Orthorhombic TaNb3Rh4In2 from first principles

This crystal was built from Ta2Rh2In (I4/mmm; itself a constructed crystal) by replacing 75% of the Ta by Nb in an ordered pattern.

How was it computed?
r2SCAN: meta-GGA DFT (our DFT code), gave the structure
PBEsol: plane-wave DFT (our DFT code), relaxed for itself
PET-OMat-S: machine-learned potential, relaxed for itself
optPBE-vdW: plane-wave DFT (VASP), relaxed for itself

Computing times, on virtual CPUs of a shared AMD EPYC server
Method | k-points | One run
r2SCAN (our DFT code) | 7×7×7 | 2.6 min on 1 CPU
PBEsol (our DFT code) | 7×7×7 | 87 s on 1 CPU
optPBE-vdW (VASP) | 7×7×7 | not given
r2SCAN+rVV10 (VASP) | 7×7×7 | not given
PET-OMat-S | n/a | under 1 s on 1 CPU
One run is the wall time to compute the 10-atom cell from scratch, at fixed geometry with those k-points, plus any analysis of its bands, orbitals and charges, which differs between methods.

optPBE-vdW is a nonlocal van der Waals functional whose exchange was fitted to molecular dimers. The density of states is a broadened average over interpolated bands, and can be 20% or more from the value at the Fermi level itself.

Where are the atoms?
The crystal is orthorhombic (Amm2). Its primitive cell in fractional coordinates:
a, b, c = 4.531, 4.533, 8.529 Å; α, β, γ = 105.41°, 90°, 90°
Rh 0 0.3887 0.7773
Rh 0.5 0.8911 0.7821
Rh 0.5 0.1082 0.2163
Rh 0 0.6118 0.2236
In 0 0.0005 0.0009
In 0.5 0.4997 0.9995
Nb 0 0.196 0.3919
Nb 0.5 0.6961 0.3923
Nb 0.5 0.3029 0.6058
Ta 0 0.8051 0.6102

What does the calculation predict?
Formation energy (eV/atom): r2SCAN gives −0.424, PBEsol gives −0.365, PET-OMat-S gives −0.366, optPBE-vdW gives −0.354
Volume per atom (Å³): r2SCAN gives 16.89, PBEsol gives 16.54, PET-OMat-S gives 17.25, optPBE-vdW gives 17.36
Bulk modulus (GPa): PET-OMat-S gives 142
Density of states within 0.4 eV of E_F (states/eV per atom): r2SCAN gives 0.77, PBEsol gives 0.81, optPBE-vdW gives 0.82

It has no band gap in r2SCAN, and the states at the Fermi level are mainly Rh d and Nb d.

What is known of its stability?
At 0 K, r2SCAN finds no imaginary vibration at the zone centre.